Relaxed point defects in MgGa2SiN4 (I-42m)

Each is one defect in a periodic cell, named by the atoms that it adds and removes. Nearby atoms may have rearranged, and its site needn't be the most stable one. Unless it was free, the lattice is the bulk crystal's, which may come from another functional.

One interstitial O atom (Ga20Mg10N40OSi10, charge -1, atomic moments summing to 0.8 μB), loosely relaxed in HSE06:
81
Lattice="-4.538 0 8.5054 -9.076 4.538 0 -6.807 -6.807 -4.2527" pbc="T T T"
N -8.055 -5.515 -3.212
N -10.089 -3.543 -3.229
Ga -11.31 -0.049 -2.173
Ga -11.343 -4.557 -2.126
Ga -6.813 -4.52 -2.122
Ga -13.597 -2.274 -2.12
Ga -9.087 -2.28 -2.129
N -12.209 1.412 -1.308
N -10.339 -5.785 -0.995
N -12.337 -3.295 -1.034
N -7.831 -3.266 -1.033
N -14.9 -1.287 -1.038
N -10.356 -1.283 -1.011
N -5.816 -1.278 -1.015
N -7.788 1.276 -1.04
Mg -13.598 -4.544 0.026
Mg -9.06 -4.543 0.017
Si -15.893 -2.279 0.014
Si -11.344 -2.315 0.02
Si -6.849 -2.269 0.016
Mg -9.063 0.017 -0.014
Mg -4.538 0.016 -0.007
Si -6.8 2.272 0.002
Mg -9.084 4.53 0.022
Mg -13.73 -0.114 0.101
Si -11.379 2.242 0.099
O -12.511 1.101 0.743
N -14.886 -3.28 1.031
N -10.313 -3.299 1.038
N -16.892 -1.281 1.047
N -7.834 -1.239 1.025
N -3.239 -1.099 1.041
N -10.176 1.314 1.035
N -5.806 1.263 1.024
N -7.774 3.294 1.028
N -5.943 -3.278 1.062
N -12.355 -1.409 1.06
Ga -4.488 -2.305 2.046
Ga -11.379 0.055 2.034
Ga -11.338 -4.552 2.133
Ga -18.165 -2.281 2.134
Ga -9.082 -2.248 2.136
Ga -6.798 -0.007 2.135
Ga -2.253 0.047 2.148
Ga -9.019 2.29 2.141
Ga -13.622 -2.31 2.157
Ga -15.924 -0.002 2.164
N -10.077 -5.548 3.241
N -12.606 -3.559 3.242
N -17.145 -3.544 3.22
N -14.615 -1.004 3.235
N -10.082 -0.977 3.212
N -5.523 -1.005 3.218
N -8.041 1.015 3.247
N -10.07 3.542 3.237
N -8.096 -3.528 3.258
N -12.595 1.008 3.292
Mg -15.886 -2.283 4.243
Mg -11.354 -2.247 4.215
Si -9.076 0.018 4.234
Si -13.612 -4.546 4.262
Si -9.09 -4.536 4.265
Mg -6.789 -2.266 4.253
Si -13.595 0.002 4.257
Si -4.537 -0.005 4.255
Mg -11.345 2.273 4.252
N -10.106 -3.529 5.27
N -17.153 -1.014 5.271
N -12.616 -1.02 5.291
N -8.075 -0.984 5.26
N -14.603 0.993 5.28
N -10.077 1.002 5.281
N -5.537 0.993 5.294
N -12.615 3.532 5.288
Ga -9.127 -2.224 6.318
Ga -11.348 0.001 6.372
Ga -6.799 -0.02 6.404
Ga -13.631 2.277 6.402
Ga -9.075 2.26 6.374
N -5.801 -1.264 7.509
N -7.805 1.278 7.472

One interstitial O atom (Ga20Mg10N40OSi10, charge -2), loosely relaxed in HSE06:
81
Lattice="-4.538 0 8.5054 -9.076 4.538 0 -6.807 -6.807 -4.2527" pbc="T T T"
N -8.052 -5.516 -3.221
N -10.09 -3.551 -3.235
Ga -11.354 -0.016 -2.172
Ga -11.346 -4.563 -2.132
Ga -6.801 -4.521 -2.129
Ga -13.598 -2.267 -2.128
Ga -9.092 -2.292 -2.123
N -12.321 1.316 -1.293
N -7.782 1.276 -1.052
N -10.341 -5.79 -0.997
N -12.337 -3.299 -1.044
N -7.829 -3.277 -1.034
N -14.873 -1.262 -1.029
N -10.363 -1.291 -1.032
N -5.819 -1.282 -1.038
Mg -9.055 -4.55 0.016
Mg -13.603 -4.539 0.017
Si -15.874 -2.259 0.005
Si -11.342 -2.311 0.01
Si -6.84 -2.269 0.006
Mg -13.593 0.031 -0.027
Mg -9.07 0.008 -0.039
Mg -4.549 0.008 -0.026
Si -6.802 2.273 -0.008
Mg -9.109 4.507 0.001
Si -11.474 2.155 0.098
N -14.881 -3.272 1.025
N -10.309 -3.302 1.03
N -12.34 -1.398 1.042
N -16.883 -1.281 1.048
N -7.836 -1.238 1.012
N -3.263 -1.088 1.024
O -12.503 1.114 1.003
N -10.168 1.296 1.007
N -5.81 1.26 1.016
N -7.776 3.297 1.016
N -5.935 -3.265 1.051
Ga -11.344 -4.545 2.128
Ga -18.161 -2.272 2.138
Ga -13.612 -2.276 2.129
Ga -4.477 -2.313 2.107
Ga -9.077 -2.249 2.132
Ga -15.891 0.007 2.146
Ga -6.803 -0.014 2.132
Ga -2.26 0.034 2.126
Ga -11.378 0.069 2.089
Ga -9.036 2.286 2.113
N -10.089 -5.552 3.232
N -17.136 -3.543 3.216
N -12.614 -3.547 3.229
N -8.09 -3.535 3.246
N -14.598 -0.995 3.239
N -10.073 -0.984 3.223
N -5.54 -1.003 3.242
N -8.045 1.025 3.231
N -10.058 3.557 3.229
N -12.561 1.02 3.429
Mg -15.874 -2.274 4.237
Mg -11.356 -2.249 4.216
Si -9.069 0.026 4.231
Si -13.607 -4.543 4.253
Si -9.093 -4.542 4.251
Mg -6.799 -2.284 4.287
Si -13.587 0.001 4.297
Si -4.542 -0.001 4.264
Mg -11.323 2.304 4.293
N -10.115 -3.534 5.241
N -17.159 -1.029 5.244
N -8.077 -0.968 5.246
N -12.617 -1.047 5.311
N -14.607 0.976 5.296
N -10.061 1.011 5.286
N -5.546 1.001 5.295
N -12.621 3.548 5.304
Ga -9.093 -2.252 6.304
Ga -11.343 -0.004 6.359
Ga -6.806 -0.037 6.405
Ga -13.651 2.269 6.405
Ga -9.06 2.266 6.372
N -5.841 -1.298 7.506
N -7.802 1.28 7.47

One interstitial O atom (Ga20Mg10N40OSi10, charge +4), loosely relaxed in HSE06:
81
Lattice="-4.538 0 8.5054 -9.076 4.538 0 -6.807 -6.807 -4.2527" pbc="T T T"
N -10.059 -3.548 -3.286
N -8.053 -5.548 -3.213
Ga -13.296 -2.54 -2.423
Ga -11.246 -4.729 -2.262
Ga -6.979 -4.32 -2.266
Ga -9.095 -2.259 -2.184
Ga -11.357 0.039 -2.176
N -12.205 -3.518 -1.194
N -10.381 -1.266 -1.095
N -7.841 1.242 -1.073
N -10.296 -5.852 -1.021
N -7.867 -3.26 -0.99
N -5.835 -1.299 -1.043
N -12.318 1.294 -1.03
N -13.68 -1.644 -0.66
O -14.909 -1.066 -0.473
Si -11.27 -2.451 -0.253
Si -6.816 2.191 -0.055
Mg -9.124 -4.545 0.038
Si -6.871 -2.208 0.02
Mg -4.535 -0.06 -0.043
Mg -9.115 0.008 -0.044
Si -11.324 2.312 -0.005
Mg -9.076 4.531 -0.003
Si -16.037 -2.35 0.226
N -12.859 -1.494 0.245
Mg -13.614 0.472 0.208
N -10.45 -3.189 1.04
N -3.263 -1.272 1.045
N -7.889 -1.219 1.011
N -5.811 1.19 0.953
N -10.317 1.3 1.027
N -7.804 3.239 0.987
N -14.899 -3.321 1.062
N -16.955 -1.253 1.125
N -5.92 -3.134 1.152
Ga -11.365 -4.55 2.118
Ga -9.102 -2.228 2.107
Ga -6.832 0.003 2.104
Ga -2.25 -0.014 2.142
Ga -18.23 -2.286 2.192
Ga -4.571 -2.149 2.193
Ga -15.946 0.059 2.168
Ga -9.009 2.293 2.151
Ga -13.808 -2.417 2.322
Ga -11.126 0.298 2.372
N -10.12 -5.524 3.238
N -17.163 -3.556 3.233
N -12.591 -3.53 3.227
N -8.145 -3.501 3.235
N -14.602 -0.965 3.176
N -10.08 -0.984 3.24
N -12.623 1.031 3.202
N -8.078 1.002 3.23
N -10.008 3.585 3.243
N -5.575 -0.947 3.253
Si -13.609 -4.57 4.235
Si -9.111 -4.538 4.24
Mg -15.868 -2.27 4.196
Mg -11.331 -2.237 4.231
Mg -6.829 -2.247 4.234
Mg -6.778 2.213 4.222
Si -13.614 0.013 4.254
Si -9.047 0.011 4.285
Si -4.543 0.016 4.266
Mg -11.359 2.326 4.326
N -17.128 -1.001 5.224
N -12.62 -1.009 5.247
N -14.632 1.012 5.24
N -10.083 -3.548 5.321
N -8.072 -1.002 5.293
N -10.098 0.995 5.268
N -5.536 1.016 5.289
N -12.638 3.546 5.297
Ga -9.076 -2.244 6.37
Ga -11.364 -0.018 6.367
Ga -6.784 -0.01 6.37
Ga -9.111 2.183 6.426
Ga -13.637 2.268 6.363
N -5.79 -1.258 7.479
N -7.792 1.237 7.479
